Relaxed structures from a DFT study of these cases:
- tetrakis(dimethylamido)hafnium adsorbed on a full inhibitor layer of 2,2,6,6-tetramethyl-3,5-heptanedione (enol) (bound by Hthd + NH2* → C11H19O2* + NH3; 1.7 per nm²) on amorphous Si3N4 with 4.3 NH2 and 4.3 NH per nm²
- the reaction N-H* + Hf(NMe2)4 → N-Hf(NMe2)3* + HNMe2 (Hf(NMe2)4 = tetrakis(dimethylamido)hafnium) at a full inhibitor layer of 2,2,6,6-tetramethyl-3,5-heptanedione (enol) (bound by Hthd + NH2* → C11H19O2* + NH3; 1.7 per nm²) on amorphous Si3N4 with 4.3 NH2 and 4.3 NH per nm²
- the reaction [C11H19O2]* + Hf(NMe2)4 → NMe2* + [C11H19O2]Hf(NMe2)3 (Hf(NMe2)4 = tetrakis(dimethylamido)hafnium) at a full inhibitor layer of 2,2,6,6-tetramethyl-3,5-heptanedione (enol) (bound by Hthd + NH2* → C11H19O2* + NH3; 1.7 per nm²) on amorphous Si3N4 with 4.3 NH2 and 4.3 NH per nm²
- tetrakis(dimethylamido)hafnium adsorbed on a full inhibitor layer of 2,2,6,6-tetramethyl-3,5-heptanedione (enol) (bound by Hthd + NH2* → C11H19O2* + NH3; 1.7 per nm²), less one molecule per cell, on amorphous Si3N4 with 4.3 NH2 and 4.3 NH per nm²
- the reaction N-H* + Hf(NMe2)4 → N-Hf(NMe2)3* + HNMe2 (Hf(NMe2)4 = tetrakis(dimethylamido)hafnium) at a full inhibitor layer of 2,2,6,6-tetramethyl-3,5-heptanedione (enol) (bound by Hthd + NH2* → C11H19O2* + NH3; 1.7 per nm²), less one molecule per cell, on amorphous Si3N4 with 4.3 NH2 and 4.3 NH per nm²
- the reaction [C11H19O2]* + Hf(NMe2)4 → NMe2* + [C11H19O2]Hf(NMe2)3 (Hf(NMe2)4 = tetrakis(dimethylamido)hafnium) at a full inhibitor layer of 2,2,6,6-tetramethyl-3,5-heptanedione (enol) (bound by Hthd + NH2* → C11H19O2* + NH3; 1.7 per nm²), less one molecule per cell, on amorphous Si3N4 with 4.3 NH2 and 4.3 NH per nm²

They can include metastable forms and reference structures, such as a clean host or a free molecule. Learned potentials proposed many of the starting structures, and made any amorphous part.

A slab (C30H86HfN48O4Si31), relaxed in r2SCAN+rVV10 with the first 39 atoms held:
200
Lattice="10.7284 0 0 0.5929 10.8538 0 0 0 32.5" pbc="T T F"
H 2.188 4.547 6
H 5.754 2.33 6.18
H 10.494 4.261 6.169
H 3.997 7.335 6.398
H 6.981 8.052 6.418
H 3.483 2.948 6.589
H 6.258 10.457 6.727
H 5.228 4.859 6.786
Si 1.007 4.577 6.898
H 1.956 8.568 7.009
H 10.335 1.802 7.179
N 3.734 6.919 7.282
Si 5.192 1.868 7.478
N 3.711 2.662 7.536
N 8.811 6.255 7.483
H 2.967 10.382 7.474
N 5.474 0.144 7.553
H 8.732 0.884 7.606
H 11.187 8.916 7.608
N 0.959 6.191 7.706
Si 7.428 7.49 7.714
N 8.138 0.096 7.828
Si 4.791 5.75 7.882
Si 2.231 7.385 7.867
N 10.335 8.554 8.019
N 1.193 3.546 8.275
Si 10.277 6.88 8.401
N 3.258 10.443 8.433
Si 10.619 2.415 8.501
N 6.178 6.616 8.522
Si 6.697 0.455 8.707
N 6.376 2.136 8.839
Si 2.889 3.427 8.774
Si 9.291 9.658 8.783
Si 8.696 4.95 8.914
N 7.897 8.588 8.904
N 9.094 3.269 8.985
N 3.942 4.813 9.137
N 2.371 7.853 9.543
Si 2.251 0.795 9.612
N 0.527 1.131 9.562
Si 3.48 9.258 9.632
Si 7.499 3.031 9.841
N 9.786 5.987 9.782
N 7.27 4.744 9.882
N 3.064 2.265 10.002
N 4.984 8.636 9.981
Si 6.632 8.93 10.02
Si 6.421 6.202 10.219
N 7.1 10.533 10.349
N 9.642 10.493 10.323
Si 3.923 5.091 10.822
N 3.409 10.561 10.804
Si 10.522 0.248 10.904
Si 1.982 7.079 11.121
N 5.006 6.286 11.218
N 6.967 7.637 11.163
N 2.31 5.349 11.294
Si 10.033 5.746 11.428
N 7.8 2.465 11.46
Si 8.422 10.278 11.514
Si 3.654 2.452 11.622
N 4.64 3.791 11.605
Si 4.775 7.959 11.618
N 0.957 9.662 11.618
N 10.525 4.108 11.732
N 0.393 7.034 11.793
N 3.081 8.022 12.127
N 4.739 1.267 12.23
N 10.489 1.358 12.273
Si 9.448 2.789 12.258
Si 4.361 10.714 12.251
Si 1.42 4.25 12.358
N 8.656 5.942 12.431
N 8.964 8.807 12.386
Si 6.463 1.739 12.524
H 5.115 4.003 12.478
Si 10.651 8.554 12.481
N 2.217 2.708 12.591
Si 7.94 7.453 12.566
N 5.225 9.293 12.665
Si 2.156 9.364 12.835
N 7.258 0.263 12.876
H 6.164 9.51 12.979
Si 1.274 1.388 13.215
H 8.586 5.279 13.199
N 2.929 10.849 13.299
H 4.784 6.217 13.538
H 7.788 0.183 13.742
N 6.275 2.83 13.828
N 9.113 3.266 13.891
N 0.911 8.83 13.888
N 1.225 4.836 13.969
O 7.005 7.425 13.972
H 0.821 5.761 14.071
H 7.092 3.33 14.164
H 9.941 3.743 14.249
H 8.959 2.463 14.498
C 4.564 5.894 14.55
H 5.618 2.587 14.554
H 2.03 4.737 14.569
H 4.731 4.816 14.597
H 3.51 6.106 14.734
H 0.946 8.182 14.657
O 0.884 1.724 14.798
O 9.824 7.037 14.841
H 4.898 8.619 14.854
H 3.182 2.741 15.017
O 9.069 0.655 15.122
C 6.861 6.73 15.107
H 3.428 0.148 15.338
C 5.415 6.626 15.588
C 9.284 6.475 15.792
C 4.873 8.051 15.783
H 7.551 10.281 15.775
C 7.868 6.224 15.873
H 1.309 6.423 16.025
C 1.048 1.324 16.05
C 3.093 2.796 16.103
H 10.852 4.185 16.131
H 3.835 7.987 16.121
C 9.407 0.536 16.299
C 3.309 0.322 16.406
H 2.531 3.699 16.36
H 8.63 9.046 16.416
H 4.092 2.896 16.535
H 5.446 8.585 16.544
H 7.083 1.794 16.579
C 2.424 1.548 16.686
H 7.545 5.689 16.749
C 8.036 9.923 16.684
C 10.748 0.793 16.772
H 3.459 10.28 16.847
H 4.293 0.478 16.858
H 5.64 4.857 16.856
C 5.266 5.882 16.918
C 0.778 6.704 16.935
H 9.303 4.021 16.968
C 10.276 4.516 16.997
C 10.131 6.045 17.013
H 0.696 7.795 16.952
H 4.202 5.828 17.163
C 8.313 0.158 17.317
H 7.263 9.616 17.391
C 7.466 1.424 17.534
H 5.765 6.395 17.743
H 0.224 0.58 17.807
H 1.384 6.392 17.787
H 10.793 4.191 17.905
H 8.053 2.216 18.007
H 6.618 1.194 18.187
C 2.327 1.718 18.207
C 9.461 6.465 18.329
H 9.229 7.532 18.343
H 1.613 2.494 18.485
H 8.537 5.916 18.518
H 10.12 9.68 18.544
H 3.309 2.003 18.595
H 2.043 0.789 18.704
C 9.443 10.529 18.663
H 2.672 4.675 18.85
H 5.442 9.974 18.847
H 6.946 7.978 18.933
H 2.636 8.219 19.14
H 9.381 0.463 19.202
H 10.14 6.254 19.161
H 5.124 4.27 19.337
H 8.61 10.207 19.292
H 0.93 8.156 19.599
H 1.81 9.698 19.648
C 2.567 4.933 19.916
C 1.895 8.618 19.852
C 5.339 9.865 19.938
H 1.747 5.649 20.013
C 6.751 7.934 20.014
H 4.365 10.271 20.221
H 6.823 6.883 20.313
H 2.267 4.009 20.437
C 4.873 4.525 20.379
N 5.461 8.487 20.358
H 6.113 10.5 20.401
N 3.787 5.479 20.462
H 7.575 8.469 20.514
H 4.622 3.585 20.895
H 5.779 4.919 20.852
N 2.288 8.353 21.221
Hf 4.039 7.343 21.269
H 11.074 8.428 22.047
H 1.224 9.962 22.077
C 1.343 8.873 22.178
N 4.652 7.077 23.189
H 1.68 8.66 23.193
H 5.836 8.807 23.288
H 3.631 5.255 23.42
C 5.556 7.953 23.908
C 4.279 5.926 23.988
H 6.48 7.431 24.201
H 5.162 5.351 24.308
H 5.097 8.339 24.83
H 3.74 6.223 24.9

A slab (C30H86HfN48O4Si31), relaxed in r2SCAN+rVV10 with the first 39 atoms held:
200
Lattice="10.7284 0 0 0.5929 10.8538 0 0 0 32.5" pbc="T T F"
H 2.188 4.547 6
H 5.754 2.33 6.18
H 10.494 4.261 6.169
H 3.997 7.335 6.398
H 6.981 8.052 6.418
H 3.483 2.948 6.589
H 6.258 10.457 6.727
H 5.228 4.859 6.786
Si 1.007 4.577 6.898
H 1.956 8.568 7.009
H 10.335 1.802 7.179
N 3.734 6.919 7.282
Si 5.192 1.868 7.478
N 3.711 2.662 7.536
N 8.811 6.255 7.483
H 2.967 10.382 7.474
N 5.474 0.144 7.553
H 8.732 0.884 7.606
H 11.187 8.916 7.608
N 0.959 6.191 7.706
Si 7.428 7.49 7.714
N 8.138 0.096 7.828
Si 4.791 5.75 7.882
Si 2.231 7.385 7.867
N 10.335 8.554 8.019
N 1.193 3.546 8.275
Si 10.277 6.88 8.401
N 3.258 10.443 8.433
Si 10.619 2.415 8.501
N 6.178 6.616 8.522
Si 6.697 0.455 8.707
N 6.376 2.136 8.839
Si 2.889 3.427 8.774
Si 9.291 9.658 8.783
Si 8.696 4.95 8.914
N 7.897 8.588 8.904
N 9.094 3.269 8.985
N 3.942 4.813 9.137
N 2.371 7.853 9.543
Si 2.25 0.795 9.612
N 0.527 1.131 9.564
Si 3.479 9.259 9.633
Si 7.5 3.03 9.842
N 9.787 5.986 9.781
N 7.27 4.743 9.882
N 3.066 2.265 10.001
N 4.983 8.638 9.979
Si 6.632 8.931 10.018
Si 6.421 6.201 10.217
N 7.101 10.533 10.35
N 9.644 10.491 10.324
Si 3.923 5.09 10.822
N 3.406 10.563 10.806
Si 10.524 0.246 10.907
Si 1.983 7.078 11.122
N 5.005 6.287 11.214
N 6.967 7.637 11.158
N 2.311 5.348 11.298
Si 10.033 5.743 11.427
N 7.801 2.464 11.461
Si 8.423 10.278 11.514
Si 3.656 2.452 11.621
N 4.642 3.79 11.604
Si 4.774 7.96 11.615
N 0.956 9.661 11.626
N 10.525 4.106 11.733
N 0.392 7.031 11.791
N 3.08 8.023 12.127
N 4.739 1.266 12.232
N 10.491 1.355 12.278
Si 9.449 2.786 12.262
Si 4.359 10.715 12.254
Si 1.42 4.248 12.361
N 8.653 5.939 12.426
N 8.964 8.805 12.386
Si 6.465 1.739 12.529
H 5.117 4 12.478
Si 10.651 8.548 12.481
N 2.218 2.706 12.589
Si 7.939 7.451 12.559
N 5.227 9.294 12.66
Si 2.154 9.36 12.842
N 7.263 0.263 12.879
H 6.165 9.51 12.976
Si 1.277 1.388 13.219
H 8.583 5.279 13.196
N 2.929 10.845 13.307
H 4.758 6.206 13.503
H 7.778 0.17 13.752
N 6.28 2.833 13.83
N 9.12 3.255 13.897
N 0.908 8.814 13.893
N 1.219 4.827 13.974
O 6.999 7.433 13.96
H 0.807 5.747 14.085
H 7.107 3.32 14.163
H 9.943 3.744 14.249
H 8.983 2.449 14.506
C 4.522 5.904 14.517
H 5.638 2.578 14.566
H 2.026 4.731 14.571
H 4.66 4.822 14.58
H 3.473 6.148 14.69
H 0.948 8.151 14.65
O 0.889 1.731 14.801
H 4.909 8.624 14.815
O 9.811 6.993 14.855
H 3.228 2.694 14.96
C 6.835 6.699 15.066
O 9.037 0.686 15.216
H 3.433 0.1 15.401
C 5.389 6.624 15.551
C 4.874 8.058 15.745
C 7.828 6.134 15.805
C 9.243 6.401 15.771
H 7.594 10.178 15.905
C 3.145 2.787 16.045
C 1.077 1.338 16.052
H 1.268 6.305 16.139
H 3.834 8.015 16.08
H 10.791 4.098 16.219
H 2.604 3.709 16.274
H 8.781 8.939 16.286
C 9.459 0.477 16.353
C 3.319 0.324 16.46
H 4.149 2.882 16.468
H 5.455 8.585 16.506
C 2.456 1.579 16.68
H 7.494 5.566 16.656
C 8.176 9.739 16.716
C 0.075 0.777 16.785
H 5.583 4.848 16.808
H 4.306 0.48 16.905
H 7.121 1.587 16.938
C 5.236 5.881 16.878
H 3.451 10.311 16.94
H 9.2 3.952 16.98
C 10.172 4.449 17.048
C 10.033 5.978 17.029
C 0.684 6.629 17.002
H 0.608 7.719 16.964
H 4.174 5.849 17.132
H 7.485 9.306 17.445
C 9.056 10.792 17.397
H 5.759 6.374 17.702
H 0.317 0.546 17.808
C 7.597 1.135 17.813
H 1.231 6.357 17.904
H 10.64 4.14 17.988
C 2.362 1.832 18.191
H 8.195 1.899 18.317
C 9.301 6.432 18.303
H 9.046 7.491 18.261
H 1.672 2.647 18.421
H 3.265 7.629 18.391
H 10.444 9.426 18.391
H 6.816 0.808 18.505
H 8.383 5.87 18.483
H 3.353 2.107 18.562
C 9.716 10.202 18.643
H 2.048 0.944 18.743
H 6.705 3.748 18.75
H 2.744 5.128 18.97
H 9.629 0.112 19.238
H 5.01 3.973 19.197
H 9.954 6.276 19.167
H 8.953 9.751 19.28
C 3.298 7.792 19.478
C 5.997 3.722 19.595
H 6.831 7.692 19.741
H 4.012 8.596 19.672
H 2.299 8.143 19.782
H 5.967 2.681 19.952
C 2.761 5.497 20.008
N 3.682 6.599 20.194
H 1.729 5.774 20.279
H 8.462 4.346 20.368
H 6.847 9.317 20.441
H 3.038 4.645 20.645
N 6.381 4.64 20.642
C 7.084 8.261 20.646
H 8.175 8.185 20.776
C 7.698 4.335 21.161
Hf 5.218 6.125 21.433
H 7.733 3.337 21.628
N 6.364 7.759 21.797
H 7.997 5.068 21.916
H 6.436 9.55 22.911
C 6.686 8.483 23.003
H 2.787 6.764 23.076
N 4.463 5.504 23.216
H 7.76 8.424 23.239
H 5.959 4.095 23.647
C 3.206 6.002 23.738
H 2.459 5.199 23.838
H 6.13 8.075 23.848
C 5.026 4.477 24.067
H 4.339 3.625 24.182
H 3.33 6.454 24.733
H 5.24 4.859 25.076

A slab (C30H86HfN48O4Si31), relaxed in r2SCAN+rVV10 with the first 39 atoms held:
200
Lattice="10.7284 0 0 0.5929 10.8538 0 0 0 32.5" pbc="T T F"
H 2.188 4.547 6
H 5.754 2.33 6.18
H 10.494 4.261 6.169
H 3.997 7.335 6.398
H 6.981 8.052 6.418
H 3.483 2.948 6.589
H 6.258 10.457 6.727
H 5.228 4.859 6.786
Si 1.007 4.577 6.898
H 1.956 8.568 7.009
H 10.335 1.802 7.179
N 3.734 6.919 7.282
Si 5.192 1.868 7.478
N 3.711 2.662 7.536
N 8.811 6.255 7.483
H 2.967 10.382 7.474
N 5.474 0.144 7.553
H 8.732 0.884 7.606
H 11.187 8.916 7.608
N 0.959 6.191 7.706
Si 7.428 7.49 7.714
N 8.138 0.096 7.828
Si 4.791 5.75 7.882
Si 2.231 7.385 7.867
N 10.335 8.554 8.019
N 1.193 3.546 8.275
Si 10.277 6.88 8.401
N 3.258 10.443 8.433
Si 10.619 2.415 8.501
N 6.178 6.616 8.522
Si 6.697 0.455 8.707
N 6.376 2.136 8.839
Si 2.889 3.427 8.774
Si 9.291 9.658 8.783
Si 8.696 4.95 8.914
N 7.897 8.588 8.904
N 9.094 3.269 8.985
N 3.942 4.813 9.137
N 2.371 7.853 9.543
Si 2.251 0.795 9.612
N 0.528 1.13 9.562
Si 3.48 9.258 9.632
Si 7.499 3.03 9.842
N 9.786 5.987 9.782
N 7.27 4.744 9.883
N 3.064 2.266 10.003
N 4.984 8.635 9.978
Si 6.633 8.931 10.02
Si 6.421 6.201 10.218
N 9.644 10.493 10.323
N 7.101 10.533 10.35
Si 3.923 5.091 10.822
N 3.409 10.562 10.802
Si 10.524 0.246 10.904
Si 1.983 7.078 11.121
N 5.006 6.286 11.219
N 6.969 7.637 11.161
N 2.31 5.349 11.294
Si 10.034 5.744 11.428
N 7.799 2.463 11.46
Si 8.424 10.28 11.515
Si 3.654 2.453 11.624
N 4.64 3.792 11.607
Si 4.774 7.959 11.615
N 0.958 9.66 11.62
N 10.525 4.107 11.731
N 0.393 7.033 11.792
N 3.081 8.022 12.128
N 4.739 1.267 12.231
Si 4.36 10.716 12.249
N 10.489 1.355 12.273
Si 9.448 2.787 12.258
Si 1.419 4.25 12.359
N 8.658 5.943 12.433
N 8.966 8.808 12.387
Si 6.464 1.74 12.529
H 5.113 4.003 12.482
Si 10.652 8.551 12.48
N 2.216 2.708 12.592
Si 7.943 7.455 12.562
N 5.229 9.296 12.654
Si 2.155 9.362 12.839
N 7.262 0.264 12.879
H 6.167 9.513 12.971
Si 1.274 1.387 13.215
H 8.584 5.28 13.2
N 2.928 10.848 13.298
H 4.747 6.22 13.563
H 7.774 0.171 13.754
N 6.275 2.832 13.832
N 9.116 3.257 13.892
N 0.908 8.825 13.891
N 1.222 4.837 13.968
O 7.02 7.445 13.974
H 0.807 5.756 14.079
H 7.102 3.315 14.17
H 9.938 3.749 14.243
H 8.982 2.451 14.503
H 5.631 2.573 14.565
H 2.026 4.74 14.57
H 4.765 4.833 14.645
C 4.565 5.905 14.586
H 0.944 8.173 14.659
O 0.867 1.717 14.796
H 3.51 6.089 14.797
H 4.923 8.646 14.771
O 9.852 6.988 14.871
H 3.136 2.84 15.012
C 6.865 6.742 15.101
O 9.011 0.701 15.222
H 3.513 0.284 15.28
C 5.419 6.68 15.59
C 4.885 8.113 15.719
C 7.859 6.188 15.85
C 9.282 6.409 15.795
H 7.598 10.138 15.894
C 1.059 1.33 16.048
H 3.841 8.066 16.044
C 3.054 2.874 16.1
H 10.817 4.088 16.131
H 1.296 6.328 16.102
H 8.816 8.947 16.323
C 3.369 0.41 16.351
C 9.431 0.496 16.361
H 2.467 3.753 16.381
H 4.056 2.999 16.522
H 5.449 8.674 16.467
C 2.438 1.592 16.666
H 7.518 5.645 16.714
C 8.177 9.734 16.725
H 3.544 10.336 16.745
H 4.338 0.581 16.83
C 0.054 0.775 16.786
H 7.065 1.584 16.857
H 9.233 3.926 16.9
H 5.596 4.964 16.94
C 10.211 4.407 16.98
C 10.089 5.937 17.028
C 5.266 6.006 16.955
C 0.749 6.573 17.013
H 0.688 7.663 17.082
H 4.206 6.008 17.223
H 7.487 9.291 17.448
C 9.011 10.826 17.402
H 5.802 6.538 17.745
H 0.294 0.548 17.811
C 7.511 1.161 17.761
H 10.686 4.051 17.9
H 1.33 6.207 17.864
C 2.361 1.731 18.19
H 8.071 1.948 18.275
C 9.383 6.333 18.334
H 9.102 7.388 18.34
H 3.174 8.503 18.255
H 6.705 0.83 18.424
H 1.651 2.503 18.493
H 8.486 5.739 18.512
H 10.372 9.485 18.461
H 3.348 2.01 18.566
H 2.087 0.793 18.675
H 5.336 9.713 18.662
C 9.645 10.272 18.678
H 3.181 4.564 18.883
H 5.602 3.917 19.063
H 10.061 6.158 19.174
H 9.553 0.195 19.261
C 3.031 8.543 19.345
H 8.866 9.842 19.313
H 2.407 7.687 19.624
H 2.445 9.45 19.567
C 5.114 9.664 19.74
C 3.22 4.709 19.974
H 4.624 10.614 20.006
C 5.533 4.136 20.141
H 7.073 7.079 20.061
N 4.285 8.526 20.068
H 2.454 5.447 20.241
H 6.063 9.618 20.28
H 2.921 3.755 20.437
N 4.528 5.133 20.426
H 6.518 4.469 20.477
H 5.315 3.181 20.646
H 8.126 8.124 21.018
C 7.542 7.191 21.051
H 8.253 6.359 21.162
Hf 4.692 6.968 21.32
N 6.542 7.205 22.098
H 2.693 9.032 22.497
N 3.25 7.027 22.754
H 1.346 7.945 22.89
C 2.41 8.158 23.086
H 3.482 4.987 23.21
H 1.812 5.571 23.307
C 7.111 7.386 23.41
C 2.863 5.842 23.495
H 7.656 8.339 23.488
H 7.824 6.585 23.657
H 6.324 7.383 24.165
H 2.491 8.425 24.15
H 2.97 5.988 24.58

A slab (C22H62N44O4Si31), relaxed in r2SCAN+rVV10 with the first 39 atoms held:
163
Lattice="10.7284 0 0 0.5929 10.8538 0 0 0 27.5" pbc="T T F"
H 2.188 4.547 6
H 5.754 2.33 6.18
H 10.494 4.261 6.169
H 3.997 7.335 6.398
H 6.981 8.052 6.417
H 3.483 2.948 6.589
H 6.258 10.457 6.727
H 5.228 4.859 6.786
Si 1.007 4.577 6.898
H 1.956 8.568 7.009
H 10.335 1.802 7.178
N 3.734 6.919 7.282
Si 5.192 1.868 7.478
N 3.711 2.662 7.536
N 8.811 6.255 7.483
H 2.967 10.382 7.474
N 5.474 0.144 7.553
H 8.732 0.884 7.605
H 11.187 8.916 7.608
N 0.959 6.191 7.706
Si 7.428 7.49 7.714
N 8.138 0.096 7.828
Si 4.791 5.75 7.882
Si 2.231 7.385 7.867
N 10.335 8.554 8.019
N 1.193 3.546 8.275
Si 10.277 6.88 8.401
N 3.258 10.443 8.433
Si 10.619 2.415 8.501
N 6.178 6.616 8.522
Si 6.697 0.455 8.707
N 6.376 2.136 8.839
Si 2.889 3.427 8.774
Si 9.291 9.658 8.783
Si 8.696 4.95 8.914
N 7.897 8.588 8.904
N 9.094 3.269 8.985
N 3.942 4.813 9.137
N 2.371 7.853 9.543
Si 2.251 0.795 9.612
N 0.527 1.13 9.562
Si 3.48 9.258 9.633
Si 7.5 3.03 9.842
N 9.786 5.987 9.782
N 7.27 4.744 9.882
N 3.064 2.265 10.003
N 4.984 8.636 9.98
Si 6.632 8.931 10.019
Si 6.421 6.202 10.218
N 7.101 10.533 10.349
N 9.644 10.491 10.323
Si 3.923 5.091 10.822
N 3.409 10.562 10.804
Si 10.524 0.246 10.904
Si 1.983 7.078 11.122
N 5.005 6.286 11.217
N 6.968 7.637 11.16
N 2.31 5.349 11.297
Si 10.034 5.745 11.429
N 7.801 2.463 11.46
Si 8.423 10.279 11.514
Si 3.653 2.453 11.623
N 4.639 3.791 11.605
Si 4.775 7.959 11.616
N 0.959 9.661 11.62
N 10.525 4.108 11.734
N 0.393 7.034 11.792
N 3.082 8.022 12.127
N 4.739 1.268 12.231
N 10.489 1.356 12.272
Si 9.448 2.787 12.259
Si 4.36 10.715 12.252
Si 1.419 4.25 12.361
N 8.657 5.943 12.433
N 8.965 8.807 12.386
Si 6.464 1.739 12.526
H 5.117 4.001 12.478
Si 10.652 8.552 12.481
N 2.215 2.707 12.592
Si 7.941 7.454 12.562
N 5.228 9.294 12.659
Si 2.156 9.363 12.838
N 7.259 0.263 12.877
H 6.165 9.511 12.977
Si 1.273 1.386 13.216
H 8.588 5.283 13.203
N 2.93 10.848 13.303
H 4.763 6.2 13.537
H 7.776 0.173 13.75
N 6.279 2.833 13.827
N 9.116 3.256 13.894
N 0.91 8.825 13.89
N 1.224 4.83 13.974
O 7.007 7.435 13.967
H 0.82 5.754 14.089
H 7.103 3.322 14.163
H 9.941 3.739 14.251
H 8.971 2.449 14.499
H 5.627 2.586 14.556
H 2.028 4.722 14.573
H 4.74 4.807 14.609
C 4.559 5.882 14.554
H 3.505 6.084 14.749
H 0.943 8.177 14.659
O 0.861 1.715 14.796
H 4.881 8.606 14.796
O 9.841 7.02 14.868
H 3.202 2.663 14.954
C 6.857 6.727 15.092
O 9.02 0.666 15.18
H 3.376 0.071 15.407
C 5.411 6.635 15.576
C 4.869 8.063 15.74
C 7.858 6.197 15.847
C 9.276 6.448 15.799
H 7.543 10.212 15.871
C 3.125 2.758 16.039
C 1.033 1.343 16.054
H 1.298 6.364 16.132
H 3.835 8.006 16.092
H 10.827 4.151 16.19
C 9.4 0.523 16.342
H 2.603 3.691 16.269
H 8.703 8.998 16.391
C 3.256 0.294 16.466
H 4.132 2.834 16.457
H 5.451 8.621 16.476
C 2.415 1.565 16.68
H 7.052 1.689 16.738
H 7.526 5.65 16.712
C 8.087 9.83 16.736
C 10.74 0.819 16.791
H 4.242 0.433 16.919
H 9.236 3.995 16.941
H 5.625 4.891 16.884
C 5.266 5.922 16.922
H 3.368 10.289 16.939
C 10.21 4.482 17.027
C 10.079 6.012 17.046
C 0.735 6.656 17.019
H 0.664 7.747 17.025
H 4.204 5.888 17.177
C 8.352 0.07 17.38
H 7.364 9.452 17.463
C 7.478 1.302 17.668
H 5.787 6.449 17.725
H 0.233 0.617 17.825
H 1.303 6.344 17.898
H 10.673 4.144 17.958
H 8.059 2.097 18.143
C 2.326 1.826 18.19
H 6.66 1.03 18.341
C 9.364 6.439 18.339
H 9.089 7.495 18.318
H 1.651 2.654 18.417
H 8.46 5.857 18.524
H 10.254 9.599 18.519
H 3.321 2.084 18.558
H 1.996 0.946 18.744
C 9.541 10.409 18.69
H 9.455 0.346 19.248
H 10.034 6.279 19.187
H 8.743 10.022 19.328

A slab (C19H69HfN49O2Si31), relaxed in r2SCAN+rVV10 with the first 39 atoms held:
171
Lattice="10.7284 0 0 0.5929 10.8538 0 0 0 30" pbc="T T F"
H 2.188 4.547 6
H 5.754 2.33 6.18
H 10.494 4.261 6.169
H 3.997 7.335 6.398
H 6.981 8.052 6.417
H 3.483 2.948 6.589
H 6.258 10.457 6.727
H 5.228 4.859 6.786
Si 1.007 4.577 6.898
H 1.956 8.568 7.009
H 10.335 1.802 7.178
N 3.734 6.919 7.282
Si 5.192 1.868 7.478
N 3.711 2.662 7.536
N 8.811 6.255 7.483
H 2.967 10.382 7.474
N 5.474 0.144 7.553
H 8.732 0.884 7.606
H 11.187 8.916 7.608
N 0.959 6.191 7.706
Si 7.428 7.49 7.714
N 8.138 0.096 7.828
Si 4.791 5.75 7.882
Si 2.231 7.385 7.867
N 10.335 8.554 8.019
N 1.193 3.546 8.275
Si 10.277 6.88 8.401
N 3.258 10.443 8.433
Si 10.619 2.415 8.501
N 6.178 6.616 8.522
Si 6.697 0.455 8.707
N 6.376 2.136 8.839
Si 2.889 3.427 8.774
Si 9.291 9.658 8.783
Si 8.696 4.95 8.914
N 7.897 8.588 8.904
N 9.094 3.269 8.985
N 3.942 4.813 9.137
N 2.371 7.853 9.543
Si 2.254 0.796 9.613
N 0.533 1.134 9.559
Si 3.474 9.262 9.64
Si 7.499 3.029 9.846
N 9.785 5.979 9.78
N 7.28 4.749 9.906
N 3.066 2.265 10.003
N 4.976 8.643 9.994
Si 6.625 8.932 10.009
Si 6.406 6.202 10.217
N 7.101 10.533 10.343
N 9.649 10.51 10.31
Si 3.926 5.075 10.828
N 3.396 10.564 10.815
Si 10.528 0.255 10.897
Si 2.005 7.065 11.111
N 6.94 7.639 11.145
N 4.997 6.274 11.227
N 2.312 5.333 11.297
Si 10.043 5.751 11.429
N 7.796 2.453 11.461
Si 8.429 10.288 11.499
Si 3.646 2.443 11.628
N 4.643 3.774 11.609
Si 4.792 7.947 11.634
N 0.956 9.673 11.628
N 10.507 4.105 11.745
N 0.408 7.038 11.735
N 3.083 8.012 12.14
N 4.718 1.25 12.243
N 10.487 1.352 12.267
Si 9.441 2.772 12.264
N 8.97 8.806 12.319
Si 4.331 10.701 12.282
Si 1.407 4.247 12.365
Si 10.643 8.54 12.412
Si 6.447 1.726 12.53
H 5.117 3.993 12.482
N 8.772 6.039 12.54
N 2.206 2.707 12.595
Si 7.894 7.485 12.565
N 5.222 9.286 12.703
Si 2.134 9.339 12.85
N 7.25 0.249 12.872
H 6.182 9.58 12.872
H 8.421 5.246 13.066
Si 1.26 1.385 13.225
N 2.898 10.824 13.331
H 7.744 0.13 13.755
N 6.277 2.838 13.81
N 9.107 3.192 13.912
N 0.866 8.736 13.876
N 1.183 4.904 13.955
H 0.618 5.746 13.961
N 6.952 7.365 13.979
H 7.121 3.298 14.14
H 9.908 3.699 14.286
H 6.244 8.025 14.26
H 4.107 6.299 14.384
H 9.007 2.359 14.494
H 5.613 2.638 14.541
H 2.033 5.102 14.466
H 1.012 7.999 14.551
O 0.844 1.748 14.787
H 3.393 2.284 14.834
H 7.361 6.897 14.774
H 3.785 4.639 14.948
H 5.436 5.245 14.87
C 4.412 5.531 15.109
O 9.068 0.513 15.206
H 8.492 8.94 15.408
H 3.85 0.725 15.532
C 3.567 1.752 15.77
H 8.838 5.15 15.835
C 1.103 1.242 15.995
H 1.624 3.771 16.098
H 2.946 7.579 16.091
H 7.556 10.237 16.138
C 9.639 0.027 16.181
H 4.399 2.235 16.295
H 7.66 3.003 16.318
C 8.23 9.406 16.358
N 4.318 6.014 16.473
C 0.233 0.418 16.627
H 2.191 6.057 16.622
H 10.629 8.111 16.558
C 2.338 1.802 16.683
C 3.073 6.704 16.748
C 8.571 5.472 16.852
H 8.486 6.56 16.858
C 2.001 3.273 16.991
H 7.693 8.681 16.976
C 9.482 9.885 17.081
C 7.429 3.415 17.309
H 2.901 3.788 17.337
N 7.332 4.865 17.291
C 10.354 8.678 17.45
H 4.959 8.86 17.442
H 9.418 5.201 17.505
H 0.537 0.056 17.595
H 6.487 2.963 17.644
H 2.868 0.018 17.815
H 1.236 3.338 17.769
H 3.052 7.077 17.78
C 2.679 1.08 17.986
H 8.221 3.071 17.994
Hf 5.628 5.739 17.989
H 0.544 8.964 17.966
H 7.856 0.643 18.121
H 9.793 8.016 18.114
H 3.586 1.522 18.406
C 5.391 8.875 18.445
C 9.087 10.642 18.36
H 6.124 9.695 18.475
H 1.889 1.181 18.732
N 5.993 7.598 18.759
H 9.365 0.153 18.908
H 8.526 9.974 19.018
H 4.593 9.138 19.16
H 2.828 5.175 19.326
N 4.839 4.583 19.488
H 3.055 3.553 19.981
H 6.741 3.836 20.001
C 3.475 4.57 19.967
C 6.634 7.613 20.06
H 7.475 8.322 20.093
H 5.411 2.717 20.324
C 5.7 3.781 20.334
H 7.039 6.625 20.31
H 5.936 7.893 20.865
H 3.4 4.967 20.991
H 5.669 4.115 21.383
